Relaxed crystal structures

TlAu3S2 (P-3m1), relaxed in r2SCAN+rVV10:
{"group": "P-3m1", "cell": {"a": 5.95, "c": 4.816}, "sites": [["Tl", "1a", 0, 0, 0], ["Au", "3f", 0.5, 0, 0.5], ["S", "2d", "1/3", "2/3", 0.1691]]}
